Relaxed structures from a DFT study of these cases:
- interstitial Cl in CuAl (C2/m)
- off-center Cl on Al's site in CuAl (C2/m)
- off-center Cl on Cu's site in CuAl (C2/m)

They can include metastable forms and reference structures, such as a clean host or a free molecule. Learned potentials proposed many of the starting structures, and made any amorphous part.

A periodic cell (Al120ClCu120), relaxed in r2SCAN:
241
Lattice="-8.0556 -12.1939 -5.623 -8.0556 12.1939 -5.623 15.8991 0 -5.6252" pbc="T T T"
Cu -0.229 -0.004 -16.737
Cu -2.389 -0.004 -15.439
Al -0.125 -0.002 -14.211
Al 3.815 -4.06 -14.057
Al 3.817 -0.004 -14.055
Al -2.179 -2.054 -14.035
Al -2.186 2.057 -14.025
Al 1.805 -2.04 -13.835
Al -4.215 0.003 -13.814
Al 1.803 2.039 -13.835
Cu 5.692 -8.116 -12.594
Cu -0.299 -6.09 -12.592
Cu 5.702 -4.058 -12.602
Cu -0.288 -2.038 -12.585
Cu -6.295 0.002 -12.585
Cu 5.7 -0.003 -12.599
Cu -0.288 2.036 -12.583
Cu 5.696 4.048 -12.598
Cu -0.291 6.102 -12.599
Cu 5.694 8.06 -12.589
Cu 4.049 -6.08 -12.512
Cu -1.939 -4.066 -12.525
Cu -7.927 -2.027 -12.536
Cu 4.058 -2.033 -12.526
Cu -1.948 -0.001 -12.537
Cu -7.935 2.035 -12.528
Cu 4.052 2.024 -12.532
Cu -1.938 4.073 -12.526
Cu 4.047 6.071 -12.519
Al 0.384 -8.121 -11.267
Al 6.393 -6.091 -11.277
Al 0.404 -4.065 -11.266
Al -5.586 -2.028 -11.273
Al 6.4 -2.033 -11.276
Al -11.569 0.002 -11.267
Al 0.413 -0.002 -11.274
Al -5.588 2.033 -11.275
Al 6.393 2.026 -11.271
Cu -4.14 4.069 -11.252
Al 0.409 4.069 -11.285
Al 6.394 6.074 -11.26
Al 0.404 8.132 -11.275
Al 6.398 10.112 -11.256
Al 6.36 -10.141 -11.183
Al 3.293 -8.122 -11.173
Cu 7.837 -8.125 -11.235
Al -2.677 -6.092 -11.219
Cu 1.848 -6.092 -11.242
Cu -4.13 -4.056 -11.249
Al 3.304 -4.059 -11.217
Cu -10.116 -2.03 -11.245
Al -2.684 -2.033 -11.216
Cu 1.861 -2.035 -11.248
Al -8.672 0.001 -11.224
Cu -4.14 0.001 -11.244
Al 3.309 -0.002 -11.22
Cu -10.128 2.029 -11.247
Al -2.689 2.035 -11.223
Cu 1.862 2.032 -11.249
Al 3.305 4.058 -11.223
Al -2.687 6.103 -11.228
Cu 1.853 6.096 -11.247
Al 3.304 8.121 -11.213
Cu 7.848 8.112 -11.243
Cu -0.345 -6.093 -9.959
Cu -6.325 -4.052 -9.972
Cu 5.65 -4.061 -9.968
Cu -12.314 -2.033 -9.959
Cu -0.337 -2.035 -9.968
Cu -6.329 0 -9.958
Cu 5.655 -0.003 -9.966
Cu -12.324 2.028 -9.963
Cu -0.325 2.035 -9.971
Cu -6.338 4.061 -9.975
Cu 5.643 4.06 -9.962
Cu -0.341 6.105 -9.972
Cu 5.645 8.11 -9.956
Cu 3.987 -10.156 -9.869
Cu -1.989 -8.127 -9.894
Cu 5.639 -8.107 -9.938
Cu -7.964 -6.071 -9.9
Cu 3.998 -6.086 -9.89
Cu -1.986 -4.062 -9.896
Cu -7.974 -2.026 -9.896
Cu 4.008 -2.031 -9.9
Cu -13.96 -0.007 -9.884
Cu -1.987 -0.003 -9.916
Cu -7.981 2.03 -9.9
Cu 4.015 2.031 -9.907
Cu -1.989 4.075 -9.918
Cu -7.977 6.077 -9.895
Cu 3.995 6.087 -9.889
Cu -1.982 8.131 -9.905
Cu 4.012 10.169 -9.912
Al -10.086 -6.098 -8.663
Al 1.906 -6.091 -8.65
Al 7.897 -4.069 -8.656
Al -10.064 -2.037 -8.651
Al 1.917 -2.039 -8.664
Al -4.078 -0.007 -8.656
Al 7.909 0.004 -8.65
Al -10.069 2.031 -8.653
Al 1.936 2.024 -8.673
Al -4.084 4.071 -8.669
Al -10.077 6.084 -8.657
Al 1.911 6.11 -8.656
Al 1.914 10.162 -8.658
Al 1.9 -10.156 -8.637
Al -4.073 -8.14 -8.647
Al 7.892 -8.14 -8.649
Al -4.067 -4.045 -8.646
Al 7.885 4.075 -8.648
Al -4.051 8.082 -8.647
Al 7.892 8.139 -8.649
Al -6.05 -6.072 -8.46
Al -0.092 -0.013 -8.467
Al -0.088 4.081 -8.476
Al -0.111 -8.125 -8.434
Al 5.885 -6.087 -8.435
Al -0.11 -4.071 -8.435
Al 11.819 -4.114 -8.401
Al -6.093 -2.034 -8.433
Al 5.887 -2.034 -8.44
Al 11.795 -0.003 -8.369
Al -6.102 2.035 -8.446
Al 5.883 2.031 -8.434
Al -12.083 4.056 -8.437
Al -6.087 6.084 -8.442
Al 5.876 6.091 -8.428
Al -0.107 8.141 -8.441
Al -2.146 2.045 -8.307
Al 11.702 4.112 -8.325
Al -2.124 -10.163 -8.215
Al 3.858 -8.113 -8.203
Al -8.006 -7.998 -8.163
Al -2.127 -6.096 -8.218
Al 9.846 -6.123 -8.224
Al -8.104 -4.064 -8.22
Al 3.868 -4.064 -8.222
Al 9.831 -2.059 -8.23
Al -2.116 -2.024 -8.217
Al -8.113 -0.002 -8.221
Al 3.877 -0.006 -8.222
Al 9.841 2.041 -8.214
Al -8.115 4.062 -8.221
Al 3.861 4.063 -8.216
Al -2.112 6.079 -8.222
Al 9.831 6.142 -8.222
Al -8.065 8.077 -8.188
Al 3.867 8.13 -8.221
Al -2.123 10.168 -8.227
Cu -4.221 -10.162 -6.98
Cu 1.765 -8.128 -6.971
Cu -4.205 -6.088 -6.963
Cu 1.777 -4.069 -6.981
Cu -4.209 -2.034 -6.969
Cu 7.756 -2.035 -6.973
Cu 1.788 0.003 -6.991
Cu -4.223 2.045 -7.005
Cu 0.129 2.038 -7.015
Cu 7.754 2.038 -6.97
Cu 1.766 4.056 -6.959
Cu -4.204 6.095 -6.98
Cu 1.78 8.144 -6.985
Cu -4.191 10.162 -6.957
Cu -5.831 -8.131 -6.884
Cu 0.126 -6.098 -6.904
Cu -5.853 -4.063 -6.906
Cu 6.117 -4.063 -6.91
Cu 0.134 -2.051 -6.928
Cu 12.089 -2.058 -6.937
Cu -5.858 0.003 -6.914
Cu 6.119 -0.001 -6.913
Cu 12.075 2.065 -6.89
Cu -5.867 4.064 -6.915
Cu 6.113 4.066 -6.907
Cu 0.134 6.127 -6.927
Cu -5.833 8.113 -6.892
Cu 13.561 -0.063 -6.629
Cu -2.057 2.066 -5.816
Al 2.475 -6.101 -5.657
Al 2.463 -2.026 -5.68
Al -3.517 0.015 -5.673
Al -0.57 -0.006 -5.684
Al 8.444 0.004 -5.651
Al 2.51 2.02 -5.658
Al -0.601 4.122 -5.684
Al 2.487 6.117 -5.673
Al -6.625 -10.17 -5.598
Al -3.512 -8.131 -5.644
Al -0.626 -8.132 -5.6
Al -6.605 -6.098 -5.611
Cu -2.067 -6.095 -5.619
Cu -8.053 -4.067 -5.629
Al -3.513 -4.056 -5.615
Al -0.618 -4.071 -5.59
Cu 3.923 -4.061 -5.629
Al -6.594 -2.032 -5.602
Cu -2.056 -2.016 -5.623
Al 5.375 -2.031 -5.604
Cu 9.907 -2.032 -5.63
Cu -8.053 -0.004 -5.628
Cu 3.917 -0.007 -5.617
Al -6.611 2.033 -5.608
Al 5.379 2.03 -5.596
Cu 9.883 2.051 -5.602
Cu -8.062 4.056 -5.627
Al -3.562 4.082 -5.648
Cu 3.936 4.07 -5.634
Al -6.611 6.092 -5.606
Cu -2.07 6.107 -5.618
Al -3.51 8.131 -5.638
Al -0.611 8.141 -5.6
Al -6.585 10.151 -5.61
Al 11.3 0.017 -5.541
Cu 0.224 2.162 -4.512
Cu 1.728 -4.088 -4.363
Cu 1.786 4.118 -4.35
Cu -5.916 -8.136 -4.27
Cu -4.272 -6.107 -4.344
Cu -5.913 -4.068 -4.281
Cu 0.097 -2.068 -4.261
Cu -4.251 -2.01 -4.312
Cu 7.716 -2.03 -4.344
Cu -5.908 0.006 -4.281
Cu 1.678 -0.004 -4.287
Cu 6.068 -0.003 -4.275
Cu 7.707 2.035 -4.332
Cu -4.286 2.051 -4.35
Cu -5.941 4.07 -4.284
Cu -4.287 6.111 -4.344
Cu -5.915 8.135 -4.267
Al -2.035 2.957 -3.523
Al -2.052 -2.327 -3.086
Al 3.978 0.025 -3.036
Cl -1.504 0.754 -3.031
Al 2.127 -2.104 -2.913
Al 7.948 0.002 -2.815
Al 1.918 2.027 -2.806
Al 0.039 -0.705 -2.197
Cu 2.207 0.006 -1.28

A periodic cell (Al119ClCu120), relaxed in r2SCAN:
240
Lattice="-8.0556 -12.1939 -5.623 -8.0556 12.1939 -5.623 15.8991 0 -5.6252" pbc="T T T"
Cu -0.196 0 -16.847
Cu -2.442 0 -15.616
Al -0.163 0 -14.279
Al -2.169 -2.033 -14.056
Al -2.169 2.033 -14.056
Al 1.799 -2.031 -13.845
Al -4.163 0 -13.775
Al 1.799 2.031 -13.845
Cu 5.727 -8.094 -12.607
Cu -0.297 -6.083 -12.597
Cu 5.698 -4.067 -12.601
Cu -0.29 -2.028 -12.598
Cu -6.288 0 -12.585
Cu 5.693 0 -12.6
Cu -0.29 2.028 -12.598
Cu 5.698 4.067 -12.601
Cu -0.297 6.083 -12.597
Cu 5.727 8.094 -12.607
Cu 4.051 -6.105 -12.531
Cu -1.939 -4.062 -12.529
Cu -7.933 -2.031 -12.531
Cu 4.052 -2.033 -12.532
Cu -1.929 0 -12.519
Cu -7.933 2.031 -12.531
Cu 4.052 2.033 -12.532
Cu -1.939 4.062 -12.529
Cu 4.051 6.105 -12.531
Al 6.411 -10.15 -11.253
Al 0.374 -8.11 -11.269
Al 6.397 -6.087 -11.261
Al 0.397 -4.054 -11.271
Al -5.589 -2.031 -11.271
Al 6.393 -2.03 -11.277
Al -11.58 0 -11.277
Al 0.407 0 -11.266
Al -5.589 2.031 -11.271
Al 6.393 2.03 -11.277
Al 0.397 4.054 -11.271
Al 6.397 6.087 -11.261
Al 0.374 8.11 -11.269
Al 6.411 10.15 -11.253
Al 3.268 -8.088 -11.179
Al -2.684 -6.091 -11.22
Cu 1.843 -6.075 -11.246
Cu -4.135 -4.06 -11.245
Al 3.309 -4.059 -11.226
Cu -10.126 -2.03 -11.248
Al -2.681 -2.031 -11.221
Cu 1.857 -2.028 -11.25
Al -8.675 0 -11.217
Cu -4.136 0 -11.221
Al 3.314 0 -11.221
Cu -10.126 2.03 -11.248
Al -2.681 2.031 -11.221
Cu 1.857 2.028 -11.25
Cu -4.135 4.06 -11.245
Al 3.309 4.059 -11.226
Al -2.684 6.091 -11.22
Cu 1.843 6.075 -11.246
Al 3.268 8.088 -11.179
Cu 5.641 -8.119 -9.968
Cu -0.346 -6.086 -9.955
Cu -6.332 -4.064 -9.97
Cu 5.644 -4.061 -9.968
Cu -12.319 -2.031 -9.964
Cu -0.339 -2.03 -9.959
Cu 5.664 0 -9.959
Cu -12.319 2.031 -9.964
Cu -0.339 2.03 -9.959
Cu -6.332 4.064 -9.97
Cu 5.644 4.061 -9.968
Cu -0.346 6.086 -9.955
Cu 5.641 8.119 -9.968
Cu 3.998 -10.143 -9.885
Cu -1.991 -8.122 -9.896
Cu 3.997 -6.079 -9.889
Cu -1.988 -4.059 -9.896
Cu -7.977 -2.031 -9.899
Cu 4.006 -2.029 -9.897
Cu -13.959 0 -9.892
Cu -6.329 0 -9.943
Cu -1.984 0 -9.892
Cu -7.977 2.031 -9.899
Cu 4.006 2.029 -9.897
Cu -1.988 4.059 -9.896
Cu 3.997 6.079 -9.889
Cu -1.991 8.122 -9.896
Cu 3.998 10.143 -9.885
Al -4.077 -8.126 -8.655
Al 7.895 -8.134 -8.655
Al -10.063 -6.091 -8.656
Al -4.078 -4.063 -8.654
Al 7.881 -4.103 -8.658
Al -10.068 -2.036 -8.653
Al 1.914 -2.028 -8.653
Al 7.952 0 -8.663
Al -10.068 2.036 -8.653
Al 1.914 2.028 -8.653
Al -4.078 4.063 -8.654
Al 7.881 4.103 -8.658
Al -10.063 6.091 -8.656
Al -4.077 8.126 -8.655
Al 7.895 8.134 -8.655
Al 1.906 -10.155 -8.638
Al 1.908 -6.096 -8.65
Al -4.061 0 -8.627
Al 1.908 6.096 -8.65
Al 1.906 10.155 -8.638
Al -0.11 -8.126 -8.435
Al -6.087 -6.095 -8.443
Al 5.877 -6.099 -8.432
Al -12.083 -4.063 -8.435
Al -0.107 -4.062 -8.433
Al -6.094 -2.041 -8.437
Al 5.898 -2.035 -8.443
Al -12.082 0 -8.435
Al -0.103 0 -8.435
Al -6.094 2.041 -8.437
Al 5.898 2.035 -8.443
Al -12.083 4.063 -8.435
Al -0.107 4.062 -8.433
Al -6.087 6.095 -8.443
Al 5.877 6.099 -8.432
Al -0.11 8.126 -8.435
Al 9.818 -2.138 -8.272
Al 9.818 2.138 -8.272
Al -2.13 -10.161 -8.22
Al -8.089 -8.112 -8.229
Al 3.864 -8.128 -8.212
Al -2.126 -6.094 -8.219
Al 9.853 -6.107 -8.219
Al -8.106 -4.061 -8.219
Al 3.865 -4.059 -8.219
Al -2.12 -2.031 -8.212
Al -8.122 0 -8.224
Al 3.873 0 -8.224
Al -2.12 2.031 -8.212
Al -8.106 4.061 -8.219
Al 3.865 4.059 -8.219
Al -2.126 6.094 -8.219
Al 9.853 6.107 -8.219
Al -8.089 8.112 -8.229
Al 3.864 8.128 -8.212
Al -2.13 10.161 -8.22
Cl 11.678 0 -7.659
Cu -4.218 -10.165 -6.977
Cu 1.771 -8.128 -6.971
Cu -4.214 -6.099 -6.975
Cu 1.774 -4.063 -6.973
Cu -4.21 -2.029 -6.982
Cu 7.777 -2.034 -6.98
Cu 1.782 0 -6.98
Cu 13.876 0 -6.993
Cu -4.21 2.029 -6.982
Cu 7.777 2.034 -6.98
Cu 1.774 4.063 -6.973
Cu -4.214 6.099 -6.975
Cu 1.771 8.128 -6.971
Cu -4.218 10.165 -6.977
Cu -5.851 -8.129 -6.909
Cu 0.128 -6.095 -6.908
Cu -5.853 -4.061 -6.898
Cu 6.11 -4.069 -6.906
Cu 0.127 -2.032 -6.908
Cu -5.874 0 -6.938
Cu 6.129 0 -6.929
Cu 0.127 2.032 -6.908
Cu -5.853 4.061 -6.898
Cu 6.11 4.069 -6.906
Cu 0.128 6.095 -6.908
Cu -5.851 8.129 -6.909
Cu 12.145 -2.18 -6.808
Cu 12.145 2.18 -6.808
Al -3.518 -8.133 -5.65
Al 2.476 -6.101 -5.655
Al -3.507 -4.079 -5.663
Al 2.482 -2.034 -5.656
Al 8.431 0 -5.652
Al 2.482 2.034 -5.656
Al -3.507 4.079 -5.663
Al 2.476 6.101 -5.655
Al -3.518 8.133 -5.65
Al -6.601 -10.162 -5.602
Cu -8.05 -8.125 -5.623
Al -0.616 -8.132 -5.599
Al -6.607 -6.106 -5.612
Cu -2.064 -6.105 -5.626
Cu -8.054 -4.057 -5.629
Al -0.619 -4.067 -5.594
Cu 3.926 -4.068 -5.628
Cu 9.879 -2.079 -5.601
Al -6.592 -2.022 -5.589
Cu -2.078 -2.021 -5.607
Al 5.379 -2.033 -5.605
Cu -8.058 0 -5.637
Al -3.562 0 -5.568
Al -0.626 0 -5.606
Cu 3.932 0 -5.633
Al -6.592 2.022 -5.589
Cu -2.078 2.021 -5.607
Al 5.379 2.033 -5.605
Cu 9.879 2.079 -5.601
Cu -8.054 4.057 -5.629
Al -0.619 4.067 -5.594
Cu 3.926 4.068 -5.628
Al -6.607 6.106 -5.612
Cu -2.064 6.105 -5.626
Cu -8.05 8.125 -5.623
Al -0.616 8.132 -5.599
Al -6.601 10.162 -5.602
Al 11.177 0 -5.282
Cu 1.741 -4.074 -4.352
Cu -4.286 -2.092 -4.385
Cu 1.732 0 -4.359
Cu -4.286 2.092 -4.385
Cu 1.741 4.074 -4.352
Cu -5.911 -8.134 -4.271
Cu -4.262 -6.106 -4.342
Cu 0.085 -6.103 -4.278
Cu -5.921 -4.111 -4.284
Cu 0.103 -2.042 -4.302
Cu 7.699 -2.042 -4.333
Cu -5.851 0 -4.302
Cu 6.068 0 -4.277
Cu 0.103 2.042 -4.302
Cu 7.699 2.042 -4.333
Cu -5.921 4.111 -4.284
Cu -4.262 6.106 -4.342
Cu 0.085 6.103 -4.278
Cu -5.911 8.134 -4.271
Al -1.979 -2.106 -3.044
Al 3.975 0 -3.033
Al -1.979 2.106 -3.044
Al -4.025 -4.061 -2.819
Al 1.958 -2.034 -2.816
Al 7.945 0 -2.812
Al 1.958 2.034 -2.816
Al -4.025 4.061 -2.819
Al -0.053 0 -2.652
Cu 2.181 0 -1.296

A periodic cell (Al119ClCu120), relaxed in r2SCAN:
240
Lattice="-8.0556 -12.1939 -5.623 -8.0556 12.1939 -5.623 15.8991 0 -5.6252" pbc="T T T"
Cu -0.228 -0.001 -16.852
Cu -2.409 0.013 -15.522
Al -0.152 0.001 -14.269
Al -8.161 0.001 -14.056
Al 3.808 4.061 -14.053
Al -2.182 -2.032 -14.039
Al -2.184 2.051 -14.037
Al 1.795 -2.032 -13.851
Al -4.205 0.001 -13.828
Al 1.798 2.031 -13.848
Cu 5.697 -8.134 -12.591
Cu -0.289 -6.1 -12.596
Cu 5.694 -4.065 -12.601
Cu -0.288 -2.032 -12.594
Cu -6.288 0.002 -12.589
Cu 5.694 0.001 -12.601
Cu -0.289 2.036 -12.596
Cu 5.697 4.07 -12.591
Cu -0.291 6.098 -12.598
Cu 4.051 -6.096 -12.533
Cu -1.943 -4.07 -12.539
Cu -7.931 -2.032 -12.524
Cu 4.049 -2.032 -12.54
Cu -1.943 0.005 -12.539
Cu -7.93 2.029 -12.529
Cu 4.051 2.031 -12.533
Cu -1.939 4.071 -12.531
Cu 4.015 6.062 -12.526
Cu 5.622 8.024 -12.444
Al 0.399 -8.131 -11.272
Cu 1.856 -6.098 -11.253
Al 6.39 -6.094 -11.275
Al 0.407 -4.067 -11.285
Al -5.59 -2.032 -11.271
Cu 1.862 -2.032 -11.259
Al 6.393 -2.032 -11.278
Al -11.578 0.001 -11.27
Al 0.407 0.002 -11.285
Al -5.588 2.031 -11.273
Cu 1.856 2.034 -11.253
Al 6.39 2.029 -11.275
Al 0.399 4.067 -11.272
Al 0.397 8.13 -11.273
Al 6.41 -10.126 -11.215
Al 3.3 -8.12 -11.21
Al -2.689 -6.103 -11.228
Cu -4.14 -4.067 -11.245
Al 3.308 -4.065 -11.225
Cu -10.124 -2.032 -11.245
Al -2.685 -2.032 -11.23
Al -8.674 0.002 -11.217
Cu -4.14 0.002 -11.245
Al 3.308 0 -11.225
Cu -10.123 2.036 -11.242
Al -2.689 2.038 -11.228
Cu -4.137 4.068 -11.245
Al 3.3 4.056 -11.21
Al -2.677 6.096 -11.223
Cu 1.846 6.096 -11.241
Al 6.41 6.061 -11.215
Al 3.292 8.138 -11.226
Cu 7.827 8.13 -11.229
Al 6.348 10.162 -11.197
Cu -0.344 -6.104 -9.973
Cu -6.332 -4.065 -9.96
Cu 5.65 -4.062 -9.966
Cu -12.326 -2.032 -9.968
Cu -0.329 -2.032 -9.974
Cu -6.332 0 -9.96
Cu 5.65 -0.003 -9.966
Cu -12.319 2.033 -9.962
Cu -0.344 2.039 -9.973
Cu -6.329 4.054 -9.968
Cu -0.341 6.098 -9.962
Cu 4.006 -10.167 -9.91
Cu -1.99 -8.129 -9.898
Cu 5.647 -8.113 -9.95
Cu 4.004 -6.092 -9.898
Cu -1.991 -4.073 -9.924
Cu -7.98 -2.032 -9.894
Cu 4.016 -2.032 -9.911
Cu -13.968 0 -9.907
Cu -1.991 0.009 -9.924
Cu -7.976 2.036 -9.89
Cu 4.004 2.028 -9.898
Cu 5.647 4.048 -9.95
Cu -1.99 4.065 -9.898
Cu 4.006 6.102 -9.91
Cu -1.979 8.127 -9.9
Cu 5.646 8.116 -9.899
Cu 3.986 10.162 -9.879
Al 1.911 -10.16 -8.651
Al 1.914 -6.103 -8.663
Al 7.904 -4.057 -8.65
Al -10.069 -2.032 -8.651
Al 1.932 -2.032 -8.687
Al 7.904 -0.008 -8.65
Al 1.914 2.039 -8.663
Al 1.911 6.095 -8.651
Al -4.075 -8.117 -8.647
Al 7.905 -8.126 -8.648
Al -10.067 -6.1 -8.648
Al -4.075 -4.07 -8.647
Al -4.075 0.005 -8.647
Al -10.067 2.036 -8.648
Al -4.075 4.052 -8.647
Al 7.905 4.061 -8.648
Al -10.087 6.11 -8.633
Al -4.057 8.108 -8.648
Al 7.904 8.128 -8.646
Al 1.902 10.162 -8.638
Al -0.096 -4.085 -8.474
Al -0.096 0.021 -8.474
Al -6.058 6.064 -8.458
Al -0.107 -8.134 -8.438
Al -6.096 -6.094 -8.426
Al 5.888 -6.089 -8.437
Al -12.088 -4.065 -8.439
Al -6.101 -2.032 -8.434
Al 5.887 -2.032 -8.438
Al -12.088 0.001 -8.439
Al -6.096 2.03 -8.426
Al 5.888 2.024 -8.437
Al -0.107 4.07 -8.438
Al 11.863 4.069 -8.43
Al 5.871 6.079 -8.414
Al -0.106 8.129 -8.433
Al -2.148 -2.032 -8.3
Al -2.121 -10.158 -8.218
Al -8.11 -8.146 -8.213
Al 3.864 -8.121 -8.217
Al -2.119 -6.09 -8.221
Al 9.859 -6.078 -8.219
Al -8.111 -4.066 -8.214
Al 3.87 -4.07 -8.224
Al 9.888 -2.032 -8.204
Al -8.111 0.002 -8.214
Al 3.87 0.005 -8.224
Al -2.119 2.025 -8.221
Al 9.859 2.014 -8.219
Al -8.11 4.082 -8.213
Al 3.864 4.057 -8.217
Al -2.121 6.093 -8.218
Al 9.853 6.098 -8.225
Al 3.85 8.128 -8.205
Al -2.119 10.162 -8.221
Al -8.112 7.984 -8.135
Cu -4.211 -10.162 -6.966
Cu 1.775 -8.132 -6.978
Cu -4.208 -6.086 -6.968
Cu 1.779 -4.069 -6.987
Cu -4.217 -2.032 -6.987
Cu 0.106 -2.032 -7.048
Cu 7.768 -2.032 -6.979
Cu 1.779 0.004 -6.987
Cu -4.208 2.021 -6.968
Cu 7.765 2.031 -6.975
Cu 1.775 4.067 -6.978
Cu -4.211 6.097 -6.966
Cu 1.767 8.128 -6.966
Cu -4.201 10.162 -6.973
Cu -5.851 -8.118 -6.899
Cu 0.133 -6.114 -6.92
Cu -5.853 -4.058 -6.896
Cu 6.119 -4.064 -6.909
Cu 12.114 -2.032 -6.897
Cu -5.853 -0.006 -6.896
Cu 6.119 -0.001 -6.909
Cu 0.133 2.049 -6.92
Cu 12.071 2.068 -6.903
Cu -5.851 4.053 -6.899
Cu 6.116 4.058 -6.908
Cu 0.126 6.1 -6.906
Cu -5.882 8.145 -6.939
Cu 13.678 0.105 -6.821
Cu -2.049 -2.032 -5.763
Al 2.466 -6.097 -5.652
Al -0.605 -4.088 -5.691
Al 2.538 -2.032 -5.726
Al -0.605 0.024 -5.691
Al 8.453 0 -5.65
Al 2.466 2.032 -5.652
Al -6.602 -10.162 -5.614
Cu -8.049 -8.114 -5.62
Al -3.521 -8.128 -5.642
Al -0.612 -8.131 -5.595
Al -6.598 -6.09 -5.588
Cu -2.066 -6.112 -5.625
Cu -8.057 -4.066 -5.623
Al -3.496 -4.056 -5.629
Cu 3.927 -4.074 -5.623
Al -6.617 -2.032 -5.588
Al 5.385 -2.032 -5.597
Cu 9.897 -2.032 -5.609
Cu -8.057 0.001 -5.623
Al -3.496 -0.008 -5.629
Cu 3.927 0.01 -5.623
Al 11.348 -0.009 -5.603
Al -6.598 2.026 -5.588
Cu -2.066 2.047 -5.625
Al 5.378 2.033 -5.6
Cu 9.902 2.033 -5.618
Cu -8.049 4.05 -5.62
Al -3.521 4.063 -5.642
Al -0.612 4.067 -5.595
Cu 3.919 4.062 -5.622
Al -6.602 6.097 -5.614
Cu -2.067 6.094 -5.619
Al 2.468 6.098 -5.65
Al -3.522 8.128 -5.647
Al -0.618 8.127 -5.594
Al -6.626 10.162 -5.618
Cu 0.324 -2.032 -4.624
Cu -4.3 -2.032 -4.386
Cu -5.909 -8.131 -4.273
Cu -4.261 -6.097 -4.332
Cu 0.067 -6.086 -4.265
Cu -5.905 -4.066 -4.263
Cu 1.727 -4.082 -4.314
Cu 7.715 -2.032 -4.337
Cu -5.905 0.001 -4.263
Cu 1.727 0.017 -4.314
Cu 6.076 0.002 -4.277
Cu -4.261 2.033 -4.332
Cu 0.067 2.021 -4.265
Cu 7.714 2.031 -4.339
Cu -5.909 4.066 -4.273
Cu 1.727 4.075 -4.345
Cu -4.264 6.096 -4.339
Cu 0.079 6.094 -4.267
Cu -5.913 8.129 -4.284
Al 3.999 0.021 -3.025
Al -2.031 2.019 -3.01
Cl -1.198 -2.032 -2.928
Al 2.047 -2.032 -2.879
Al -3.986 -4.032 -2.816
Al -3.986 -0.033 -2.816
Al 1.998 2.065 -2.835
Al -0.057 0.145 -2.512
Cu 2.174 -0.016 -1.316
